Relaxed crystal structures

Hf4Ta2O13 (Ima2), relaxed in r2SCAN:
{"group": "Ima2", "cell": {"a": 30.929, "b": 4.901, "c": 5.309}, "sites": [["Ta", "4a", 0, 0, 0.98], ["Hf", "8c", 0.0889, 0.9812, 0.5936], ["Hf", "8c", 0.17, 0.9886, 0.0171], ["Ta", "4b", 0.25, 0.988, 0.6024], ["O", "8c", 0.03, 0.2754, 0.168], ["O", "8c", 0.1107, 0.3196, 0.4199], ["O", "8c", 0.1852, 0.3633, 0.1575], ["O", "4b", 0.25, 0.3465, 0.4469], ["O", "8c", 0.0475, 0.7314, 0.3744], ["O", "8c", 0.1288, 0.7991, 0.2896], ["O", "8c", 0.2119, 0.8054, 0.3169]]}

LuTaO4 (C2/c), relaxed in r2SCAN:
{"group": "C2/c", "cell": {"a": 6.918, "b": 10.832, "c": 5.24, "beta": 133.68}, "sites": [["Lu", "4e", 0, 0.6186, 0.25], ["Ta", "4e", 0, 0.1467, 0.25], ["O", "8f", 0.2504, 0.0388, 0.3393], ["O", "8f", 0.2787, 0.2816, 0.2826]]}

LuHf2TaO8 (P2), relaxed in r2SCAN:
{"group": "P2", "cell": {"a": 4.946, "b": 5.725, "c": 5.226, "beta": 91.91}, "sites": [["Lu", "1a", 0, 0, 0], ["Hf", "1b", 0, 0.3782, 0.5], ["Hf", "1c", 0.5, 0.5095, 0], ["Ta", "1d", 0.5, 0.8705, 0.5], ["O", "2e", 0.2219, 0.302, 0.8283], ["O", "2e", 0.2432, 0.0835, 0.3526], ["O", "2e", 0.2665, 0.5905, 0.3194], ["O", "2e", 0.2959, 0.7926, 0.8016]]}

LuHf2TaO8 (Fmm2), relaxed in r2SCAN:
{"group": "Fmm2", "cell": {"a": 7.001, "b": 7.385, "c": 10.655}, "sites": [["Lu", "4a", 0, 0, 0], ["Hf", "8b", 0.25, 0.25, 0.2475], ["Ta", "4a", 0, 0, 0.4781], ["O", "8c", 0, 0.2105, 0.1567], ["O", "8c", 0, 0.2333, 0.3999], ["O", "8d", 0.2085, 0, 0.5893], ["O", "8d", 0.2385, 0, 0.8374]]}

LuHf2TaO8 (Cmc21), relaxed in r2SCAN:
{"group": "Cmc2_1", "cell": {"a": 6.907, "b": 7.527, "c": 10.652}, "sites": [["Lu", "4a", 0, 0.2279, 0], ["Hf", "8b", 0.2448, 0.4766, 0.2529], ["Ta", "4a", 0, 0.2736, 0.5318], ["O", "4a", 0, 0.0177, 0.8442], ["O", "4a", 0, 0.0375, 0.6005], ["O", "4a", 0, 0.4337, 0.8398], ["O", "4a", 0, 0.5101, 0.6037], ["O", "8b", 0.2043, 0.2902, 0.4153], ["O", "8b", 0.2413, 0.2299, 0.1647]]}

LuHf2TaO8 (P2/c), relaxed in r2SCAN:
{"group": "P2/c", "cell": {"a": 5.116, "b": 10.623, "c": 5.08, "beta": 93.15}, "sites": [["Ta", "2f", 0.5, 0.1125, 0.25], ["Lu", "2e", 0, 0.8677, 0.25], ["Hf", "2e", 0, 0.3863, 0.25], ["Hf", "2f", 0.5, 0.6251, 0.25], ["O", "4g", 0.3076, 0.2213, 0.023], ["O", "4g", 0.2029, 0.2873, 0.5305], ["O", "4g", 0.7446, 0.0295, 0.0385], ["O", "4g", 0.2551, 0.5309, 0.5009]]}

LuHf2TaO8 (Cmc21), relaxed in PBEsol:
{"group": "Cmc2_1", "cell": {"a": 6.872, "b": 7.523, "c": 10.587}, "sites": [["Lu", "4a", 0, 0.2275, 0], ["Hf", "8b", 0.2451, 0.4768, 0.2533], ["Ta", "4a", 0, 0.273, 0.5334], ["O", "4a", 0, 0.014, 0.8469], ["O", "4a", 0, 0.0361, 0.603], ["O", "4a", 0, 0.4306, 0.8401], ["O", "4a", 0, 0.5108, 0.6043], ["O", "8b", 0.2041, 0.2926, 0.4145], ["O", "8b", 0.242, 0.2305, 0.1639]]}

Hf3TaO7N (P1), relaxed in r2SCAN:
{"group": "P1", "cell": {"a": 5.296, "b": 5.077, "c": 5.141, "alpha": 90.39, "beta": 89.38, "gamma": 80.66}, "sites": [["Ta", "1a", 0.0325, 0.267, 0.25], ["Hf", "1a", 0.9548, 0.7063, 0.7409], ["Hf", "1a", 0.4648, 0.7134, 0.3318], ["Hf", "1a", 0.5399, 0.2727, 0.8248], ["O", "1a", 0.3991, 0.0662, 0.1261], ["O", "1a", 0.5968, 0.9226, 0.6252], ["O", "1a", 0.9006, 1.0631, -0.0214], ["O", "1a", 0.0977, -0.0621, 0.4614], ["O", "1a", 0.27, 0.4447, 0.5462], ["O", "1a", 0.7242, 0.5495, 0.0354], ["N", "1a", 0.7809, 0.4295, 0.5155], ["O", "1a", 0.215, 0.537, 0.0409]]}

LuHf2TaO8 (P1), relaxed in r2SCAN:
{"group": "P1", "cell": {"a": 5.315, "b": 5.127, "c": 5.189, "alpha": 91.1, "beta": 89.83, "gamma": 81.07}, "sites": [["Ta", "1a", 0.0325, 0.26, 0.245], ["Lu", "1a", 0.953, 0.7097, 0.7498], ["Hf", "1a", 0.451, 0.7128, 0.3283], ["Hf", "1a", 0.5285, 0.2646, 0.8269], ["O", "1a", 0.3865, 0.0535, 0.1112], ["O", "1a", 0.5786, 0.9187, 0.6196], ["O", "1a", 0.8927, 0.0791, 0.97], ["O", "1a", 0.0875, 0.9405, 0.4398], ["O", "1a", 0.2725, 0.4362, 0.5401], ["O", "1a", 0.7131, 0.5415, 0.0482], ["O", "1a", 0.7721, 0.4155, 0.5123], ["O", "1a", 0.2169, 0.5191, 0.0479]]}

LuHf2TaO8 (P1), relaxed in r2SCAN:
{"group": "P1", "cell": {"a": 5.443, "b": 5.11, "c": 5.154, "alpha": 92.67, "beta": 83.3, "gamma": 89.44}, "sites": [["Ta", "1a", 0.035, 0.265, 0.25], ["Lu", "1a", 0.9411, 0.7604, 0.7236], ["Hf", "1a", 0.5083, 0.8208, 0.2676], ["Hf", "1a", 0.4448, 0.321, 0.7245], ["O", "1a", 0.3537, 0.083, 0.047], ["O", "1a", 0.6532, 1.0049, 0.5746], ["O", "1a", 0.8522, 1.0043, 0.0928], ["O", "1a", 0.1777, 0.0645, 0.5203], ["O", "1a", 0.2744, 0.5482, 0.4545], ["O", "1a", 0.6095, 0.5798, -0.0543], ["O", "1a", 0.7735, 0.4922, 0.4352], ["O", "1a", 0.116, 0.4797, -0.0407]]}
